Relaxed structures: Fm-3m Ir(111) on P6/mmm HfB2(0001)

4 cells of Ir(111) on 3 of HfB2(0001), with [1-10] along [1-100]; the film is strained by +0.1% and +0.1% in the plane and +0.1% along its normal. The learned potential PET-MAD placed the film on the substrate, for up to three pairs of terminations. DFT then relaxed up to 6 Å on each side of the interface, with the rest of the substrate held and the rest of the film rigid, and the same atoms of each slab alone.

The interface (B24Hf12Ir24), relaxed in r2SCAN+rVV10:
60
Lattice="0 5.4261 0 -4.6992 -2.7131 0 0 0 38.4" pbc="T T F"
B -4.696 -0.907 6.534
B -4.698 0.901 6.534
B -1.565 0.901 6.534
B -3.129 1.806 6.534
B -3.131 3.614 6.534
B -1.563 4.519 6.534
Hf -3.133 -0.002 8.137
Hf -1.567 2.711 8.137
Hf -0.001 5.424 8.137
B -4.699 0.902 9.885
B -1.566 0.903 9.885
B -3.133 1.806 9.886
B 0 1.807 9.886
B -3.132 3.616 9.885
B -1.566 4.52 9.886
Hf -3.133 0 11.606
Hf 0 0 11.606
Hf -1.566 2.713 11.606
B -3.133 -1.809 13.344
B -1.566 -0.904 13.344
B -1.566 0.904 13.344
B -3.133 1.809 13.344
B 0 1.809 13.344
B 0 3.617 13.344
Hf -3.134 0.001 15.071
Hf -0.002 0 15.074
Hf -1.565 2.714 15.073
B -3.134 -1.806 16.802
B -1.567 -0.902 16.823
B -1.565 0.906 16.824
B -3.135 1.807 16.803
B -0.004 1.811 16.824
B -0.002 3.617 16.825
Hf -3.132 -0.002 18.536
Hf -4.653 2.717 18.523
Hf -1.62 2.716 18.529
Ir -3.147 -1.43 20.826
Ir -3.143 1.38 20.834
Ir -0.852 -0.042 20.939
Ir -0.697 2.684 20.934
Ir -2.397 -0.02 23.135
Ir -0.004 1.306 23.123
Ir -4.697 1.353 23.126
Ir -2.321 2.697 23.125
Ir -3.925 -0.018 25.333
Ir -1.57 1.338 25.323
Ir -3.914 2.695 25.33
Ir -1.569 4.058 25.324
Ir -3.133 -1.367 27.545
Ir -0.784 -0.01 27.545
Ir -3.133 1.346 27.545
Ir -0.784 2.703 27.545
Ir -4.697 -1.369 29.745
Ir -2.348 -0.012 29.745
Ir -4.697 1.344 29.745
Ir -2.348 2.701 29.745
Ir -3.913 -0.013 31.905
Ir -1.563 1.343 31.905
Ir -3.913 2.7 31.905
Ir -1.563 4.056 31.905

The strained slab of Fm-3m Ir(111) alone (Ir24), relaxed in r2SCAN+rVV10:
24
Lattice="0 5.4261 0 -4.6992 -2.7131 0 0 0 24" pbc="T T F"
Ir -3.159 -1.392 6.526
Ir -0.81 -0.036 6.527
Ir -3.159 1.321 6.527
Ir -0.81 2.677 6.527
Ir -2.366 -0.016 8.692
Ir -0.016 1.341 8.692
Ir -2.366 2.697 8.692
Ir -0.016 4.054 8.692
Ir -3.929 -0.011 10.893
Ir -1.579 1.346 10.893
Ir -3.929 2.703 10.893
Ir -1.579 4.059 10.893
Ir -3.151 -1.373 13.118
Ir -0.802 -0.017 13.118
Ir -3.151 1.34 13.118
Ir -0.802 2.696 13.118
Ir -2.366 -0.019 15.318
Ir -0.016 1.338 15.318
Ir -2.366 2.695 15.318
Ir -0.016 4.051 15.318
Ir -3.931 -0.02 17.478
Ir -1.581 1.337 17.478
Ir -3.931 2.693 17.478
Ir -1.581 4.05 17.478
